Relaxed crystal structures

WN (P-6m2), relaxed in PBEsol:
{"group": "P-6m2", "cell": {"a": 2.843, "c": 2.875}, "sites": [["W", "1a", 0, 0, 0], ["N", "1d", "1/3", "2/3", 0.5]]}
